Relaxed structures: Pbcm PbO(100) on P42/mnm SnO2(100)

3 cells of PbO(100) on 5 of SnO2(100), with [001] along [010]; the film is strained by +0.6% and −2.9% in the plane and +1.0% along its normal. The learned potential PET-MAD placed the film on the substrate, for up to three pairs of terminations. DFT then relaxed up to 6 Å on each side of the interface, with the rest of the substrate held and the rest of the film rigid, and the same atoms of each slab alone.

The interface (128 O, 48 Pb and 40 Sn atoms), relaxed in r2SCAN+rVV10:
216
Lattice="0 4.7519 0 -16.0241 0 0 0 0 56" pbc="T T F"
O -12.82 1.725 6.873
O -9.615 1.725 6.873
O -6.41 1.725 6.873
O -3.206 1.725 6.873
O -0.001 1.725 6.873
Sn -14.423 2.321 7.908
Sn -11.218 2.321 7.908
Sn -8.013 2.321 7.908
Sn -4.808 2.321 7.908
Sn -1.603 2.321 7.908
O -12.819 3.425 8.767
O -9.614 3.425 8.767
O -6.41 3.425 8.767
O -3.205 3.425 8.767
O 0 3.425 8.767
O -14.423 0.973 9.425
O -11.218 0.973 9.425
O -8.013 0.973 9.425
O -4.809 0.973 9.425
O -1.604 0.973 9.425
Sn -12.821 0.005 10.309
Sn -9.616 0.005 10.309
Sn -6.411 0.005 10.309
Sn -3.206 0.005 10.309
Sn -0.001 0.005 10.309
O -14.423 3.822 11.217
O -11.218 3.822 11.217
O -8.013 3.822 11.217
O -4.809 3.822 11.217
O -1.604 3.822 11.217
O -12.819 1.451 11.768
O -9.614 1.451 11.768
O -6.41 1.451 11.768
O -3.205 1.451 11.768
O 0 1.451 11.768
Sn -14.422 2.376 12.681
Sn -11.217 2.376 12.681
Sn -8.012 2.376 12.681
Sn -4.807 2.376 12.681
Sn -1.602 2.376 12.681
O -12.819 3.3 13.605
O -9.614 3.3 13.605
O -6.41 3.3 13.605
O -3.205 3.3 13.605
O 0 3.3 13.605
O -14.422 0.923 14.134
O -11.217 0.923 14.134
O -8.012 0.923 14.134
O -4.807 0.923 14.134
O -1.602 0.923 14.134
Sn -12.819 0 15.057
Sn -9.614 0 15.057
Sn -6.41 0 15.057
Sn -3.205 0 15.057
Sn 0 0 15.057
O -14.422 3.828 15.981
O -11.217 3.828 15.981
O -8.012 3.828 15.981
O -4.807 3.828 15.981
O -1.602 3.828 15.981
O -12.819 1.452 16.51
O -9.614 1.452 16.51
O -6.41 1.452 16.51
O -3.205 1.452 16.51
O 0 1.452 16.51
Sn -14.422 2.376 17.433
Sn -11.217 2.376 17.433
Sn -8.012 2.376 17.433
Sn -4.807 2.376 17.433
Sn -1.602 2.376 17.433
O -12.819 3.3 18.357
O -9.614 3.3 18.357
O -6.41 3.3 18.357
O -3.205 3.3 18.357
O 0 3.3 18.357
O -14.422 0.923 18.886
O -11.217 0.923 18.886
O -8.012 0.923 18.886
O -4.807 0.923 18.886
O -1.602 0.923 18.886
Sn -12.819 0 19.809
Sn -9.614 0 19.809
Sn -6.41 0 19.809
Sn -3.205 0 19.809
Sn 0 0 19.809
O -14.421 3.826 20.73
O -11.217 3.826 20.73
O -8.012 3.826 20.73
O -4.806 3.827 20.73
O -1.604 3.826 20.73
O -12.819 1.441 21.283
O -9.615 1.44 21.282
O -6.41 1.439 21.282
O -3.203 1.443 21.28
O 0 1.437 21.284
Sn -14.419 2.381 22.185
Sn -11.218 2.378 22.186
Sn -8.013 2.378 22.182
Sn -4.804 2.38 22.183
Sn -1.603 2.378 22.185
O -12.816 3.347 23.092
O -9.617 3.344 23.082
O -6.408 3.345 23.075
O -3.203 3.345 23.095
O -0.002 3.347 23.072
O -11.212 1.047 23.741
O -4.804 1.049 23.731
O -14.424 1.056 23.739
O -8.016 1.055 23.742
O -1.602 1.051 23.746
Sn -16.022 4.694 24.573
Sn -12.822 4.705 24.597
Sn -9.613 4.691 24.587
Sn -6.412 4.701 24.569
Sn -3.203 4.699 24.601
O -14.431 4.07 25.622
O -8.007 4.052 25.612
O -1.587 4.078 25.642
O -11.214 4.111 25.665
O -4.819 4.115 25.65
Pb -12.947 0.649 28.313
Pb -15.84 3.018 28.3
Pb -2.402 0.631 28.401
Pb -10.364 3.033 28.38
Pb -7.663 0.645 28.48
Pb -5.092 3.015 28.471
O -0.195 0.627 28.897
O -12.576 3.042 28.903
O -10.791 0.635 28.972
O -1.983 3.035 28.986
O -5.482 0.62 29.07
O -7.279 3.042 29.073
O -13.503 0.649 30.459
O -15.284 3.021 30.471
O -2.808 0.64 30.6
O -9.956 3.03 30.601
O -8.18 0.651 30.65
O -4.584 3.016 30.662
Pb -15.685 0.637 31.048
Pb -13.109 3.023 31.052
Pb -10.374 0.644 31.151
Pb -4.98 0.633 31.221
Pb -7.788 3.024 31.22
Pb -2.393 3.015 31.161
Pb -13.034 0.633 34.374
Pb -7.693 0.633 34.374
Pb -2.352 0.633 34.374
Pb -15.787 3.021 34.373
Pb -10.445 3.021 34.373
Pb -5.104 3.021 34.373
O -10.856 0.639 34.945
O -5.514 0.639 34.945
O -0.173 0.639 34.945
O -12.623 3.011 34.946
O -7.282 3.011 34.946
O -1.94 3.011 34.946
O -13.53 0.644 36.553
O -8.189 0.644 36.553
O -2.847 0.644 36.553
O -15.293 3.009 36.55
O -9.951 3.009 36.55
O -4.61 3.009 36.55
Pb -15.708 0.633 37.124
Pb -10.367 0.633 37.124
Pb -5.025 0.633 37.124
Pb -13.114 3.02 37.126
Pb -7.773 3.02 37.126
Pb -2.431 3.02 37.126
Pb -13.034 0.633 40.347
Pb -7.693 0.633 40.347
Pb -2.352 0.633 40.347
Pb -15.787 3.021 40.346
Pb -10.445 3.021 40.346
Pb -5.104 3.021 40.346
O -10.856 0.639 40.918
O -5.514 0.639 40.918
O -0.173 0.639 40.918
O -12.623 3.011 40.919
O -7.282 3.011 40.919
O -1.94 3.011 40.919
O -13.53 0.644 42.526
O -8.189 0.644 42.526
O -2.847 0.644 42.526
O -15.293 3.009 42.523
O -9.951 3.009 42.523
O -4.61 3.009 42.523
Pb -15.708 0.633 43.097
Pb -10.367 0.633 43.097
Pb -5.025 0.633 43.097
Pb -13.114 3.02 43.098
Pb -7.773 3.02 43.098
Pb -2.431 3.02 43.098
Pb -13.023 0.649 46.321
Pb -7.682 0.649 46.321
Pb -2.341 0.649 46.321
Pb -15.769 3.025 46.32
Pb -10.427 3.025 46.32
Pb -5.086 3.025 46.32
O -10.84 0.653 46.88
O -5.499 0.653 46.88
O -0.157 0.653 46.88
O -12.61 3.027 46.885
O -7.268 3.027 46.885
O -1.927 3.027 46.885
O -13.504 0.653 48.496
O -8.163 0.653 48.496
O -2.821 0.653 48.496
O -15.287 3.028 48.494
O -9.946 3.028 48.494
O -4.604 3.028 48.494
Pb -15.694 0.645 49.054
Pb -10.352 0.645 49.054
Pb -5.011 0.645 49.054
Pb -13.098 3.021 49.057
Pb -7.757 3.021 49.057
Pb -2.415 3.021 49.057

The strained slab of Pbcm PbO(100) alone (48 O and 48 Pb atoms), relaxed in r2SCAN+rVV10:
96
Lattice="0 4.7519 0 -16.0241 0 0 0 0 34.56" pbc="T T F"
Pb -13.056 0.644 6.961
Pb -7.715 0.644 6.959
Pb -2.374 0.644 6.959
Pb -15.809 3.02 6.96
Pb -10.468 3.02 6.96
Pb -5.127 3.02 6.959
O -10.874 0.679 7.534
O -5.533 0.68 7.533
O -0.192 0.679 7.535
O -12.65 3.054 7.535
O -7.308 3.056 7.535
O -1.967 3.055 7.535
O -13.549 0.678 9.122
O -8.207 0.68 9.12
O -2.865 0.679 9.12
O -15.319 3.054 9.122
O -9.978 3.055 9.121
O -4.636 3.056 9.12
Pb -15.729 0.643 9.7
Pb -10.387 0.643 9.698
Pb -5.046 0.644 9.698
Pb -13.138 3.018 9.699
Pb -7.797 3.019 9.698
Pb -2.456 3.019 9.699
Pb -13.071 0.618 12.916
Pb -7.729 0.618 12.916
Pb -2.388 0.618 12.916
Pb -15.823 3.006 12.915
Pb -10.482 3.006 12.915
Pb -5.14 3.006 12.915
O -10.892 0.624 13.487
O -5.551 0.624 13.487
O -0.209 0.624 13.487
O -12.659 2.996 13.488
O -7.318 2.996 13.488
O -1.977 2.996 13.488
O -13.566 0.629 15.095
O -8.225 0.629 15.095
O -2.884 0.629 15.095
O -15.329 2.994 15.092
O -9.987 2.994 15.092
O -4.646 2.994 15.092
Pb -15.744 0.618 15.666
Pb -10.403 0.618 15.666
Pb -5.061 0.618 15.666
Pb -13.15 3.005 15.667
Pb -7.809 3.005 15.667
Pb -2.467 3.005 15.667
Pb -13.071 0.618 18.889
Pb -7.729 0.618 18.889
Pb -2.388 0.618 18.889
Pb -15.823 3.006 18.888
Pb -10.482 3.006 18.888
Pb -5.14 3.006 18.888
O -10.892 0.624 19.46
O -5.551 0.624 19.46
O -0.209 0.624 19.46
O -12.659 2.996 19.461
O -7.318 2.996 19.461
O -1.977 2.996 19.461
O -13.566 0.629 21.068
O -8.225 0.629 21.068
O -2.884 0.629 21.068
O -15.329 2.994 21.065
O -9.987 2.994 21.065
O -4.646 2.994 21.065
Pb -15.744 0.618 21.639
Pb -10.403 0.618 21.639
Pb -5.061 0.618 21.639
Pb -13.15 3.005 21.64
Pb -7.809 3.005 21.64
Pb -2.467 3.005 21.64
Pb -13.06 0.634 24.863
Pb -7.718 0.634 24.863
Pb -2.377 0.634 24.863
Pb -15.805 3.01 24.862
Pb -10.464 3.01 24.862
Pb -5.122 3.01 24.862
O -10.877 0.638 25.422
O -5.535 0.638 25.422
O -0.194 0.638 25.422
O -12.646 3.012 25.426
O -7.305 3.012 25.426
O -1.963 3.012 25.426
O -13.54 0.638 27.038
O -8.199 0.638 27.038
O -2.858 0.638 27.038
O -15.323 3.013 27.036
O -9.982 3.013 27.036
O -4.641 3.013 27.036
Pb -15.73 0.63 27.596
Pb -10.388 0.63 27.596
Pb -5.047 0.63 27.596
Pb -13.134 3.005 27.598
Pb -7.793 3.005 27.598
Pb -2.452 3.005 27.598
